Relaxed crystal structures

PuNi5H6 (P3m1), relaxed in r2SCAN:
{"group": "P3m1", "cell": {"a": 5.184, "c": 4.202}, "sites": [["Pu", "1a", 0, 0, 0], ["Ni", "1b", "1/3", "2/3", 0.0375], ["Ni", "1c", "2/3", "1/3", 0.0486], ["Ni", "3d", 0.4931, 0.5069, 0.5138], ["H", "3d", 0.5014, 0.4986, 0.9048], ["H", "3d", 0.8543, 0.1457, 0.4797]]}

PuH3 (I4/mmm), relaxed in r2SCAN:
{"group": "I4/mmm", "cell": {"a": 3.818, "c": 5.095}, "sites": [["Pu", "2a", 0, 0, 0], ["H", "2b", 0, 0, 0.5], ["H", "4d", 0, 0.5, 0.25]]}

PuCrH9 (P-6m2), relaxed in r2SCAN:
{"group": "P-6m2", "cell": {"a": 4.496, "c": 4.345}, "sites": [["Cr", "1a", 0, 0, 0], ["Pu", "1d", "1/3", "2/3", 0.5], ["H", "3j", 0.2002, 0.7998, 0], ["H", "6n", 0.8508, 0.1492, 0.2628]]}

PuMoH9 (P-6m2), relaxed in r2SCAN:
{"group": "P-6m2", "cell": {"a": 4.681, "c": 4.569}, "sites": [["Mo", "1a", 0, 0, 0], ["Pu", "1d", "1/3", "2/3", 0.5], ["H", "3j", 0.2075, 0.7925, 0], ["H", "6n", 0.848, 0.152, 0.2776]]}

PuFeH8 (Fm-3m), relaxed in r2SCAN:
{"group": "Fm-3m", "cell": {"a": 6.426}, "sites": [["Fe", "4a", 0, 0, 0], ["Pu", "4b", 0.5, 0.5, 0.5], ["H", "32f", 0.138, 0.138, 0.138]]}

PuCoH8 (Fm-3m), relaxed in r2SCAN:
{"group": "Fm-3m", "cell": {"a": 6.389}, "sites": [["Co", "4a", 0, 0, 0], ["Pu", "4b", 0.5, 0.5, 0.5], ["H", "32f", 0.1394, 0.1394, 0.1394]]}

PuMnH8 (Fm-3m), relaxed in r2SCAN:
{"group": "Fm-3m", "cell": {"a": 6.417}, "sites": [["Mn", "4a", 0, 0, 0], ["Pu", "4b", 0.5, 0.5, 0.5], ["H", "32f", 0.1406, 0.1406, 0.1406]]}

V3NiH8 (Pm-3m), relaxed in r2SCAN:
{"group": "Pm-3m", "cell": {"a": 4.248}, "sites": [["Ni", "1a", 0, 0, 0], ["V", "3c", 0, 0.5, 0.5], ["H", "8g", 0.2455, 0.2455, 0.2455]]}

V3NiH8 (Pm-3m), no spin, relaxed in r2SCAN:
{"group": "Pm-3m", "cell": {"a": 4.171}, "sites": [["Ni", "1a", 0, 0, 0], ["V", "3c", 0, 0.5, 0.5], ["H", "8g", 0.246, 0.246, 0.246]]}

PuVH9 (P-6m2), relaxed in r2SCAN:
{"group": "P-6m2", "cell": {"a": 4.5, "c": 4.251}, "sites": [["V", "1a", 0, 0, 0], ["Pu", "1d", "1/3", "2/3", 0.5], ["H", "3j", 0.2109, 0.7891, 0], ["H", "6n", 0.8381, 0.1619, 0.2726]]}

PuMnH8 (P4/nnc), relaxed in r2SCAN:
{"group": "P4/nnc", "origin": 1, "cell": {"a": 4.757, "c": 6.247}, "sites": [["Mn", "2a", 0, 0, 0], ["Pu", "2b", 0, 0, 0.5], ["H", "16k", 0.2527, 0.0907, 0.1392]]}

Sc2NiH9 (Immm), relaxed in r2SCAN:
{"group": "Immm", "cell": {"a": 3.211, "b": 9.59, "c": 4.987}, "sites": [["Ni", "2a", 0, 0, 0], ["Sc", "4g", 0, 0.3436, 0], ["H", "2c", 0.5, 0.5, 0], ["H", "4h", 0, 0.2589, 0.5], ["H", "4j", 0.5, 0, 0.192], ["H", "8l", 0, 0.1462, 0.1856]]}

PuCrH8 (P4/nnc), relaxed in r2SCAN:
{"group": "P4/nnc", "origin": 1, "cell": {"a": 4.822, "c": 6.387}, "sites": [["Cr", "2a", 0, 0, 0], ["Pu", "2b", 0, 0, 0.5], ["H", "16k", 0.2635, 0.0981, 0.1353]]}

PuMnH8 (P-4n2), relaxed in r2SCAN:
{"group": "P-4n2", "cell": {"a": 4.706, "c": 6.387}, "sites": [["Pu", "2c", 0, 0.5, 0.25], ["Mn", "2d", 0, 0.5, 0.75], ["H", "8i", 0.0716, 0.2148, 0.6458], ["H", "8i", 0.0931, 0.7287, 0.9125]]}
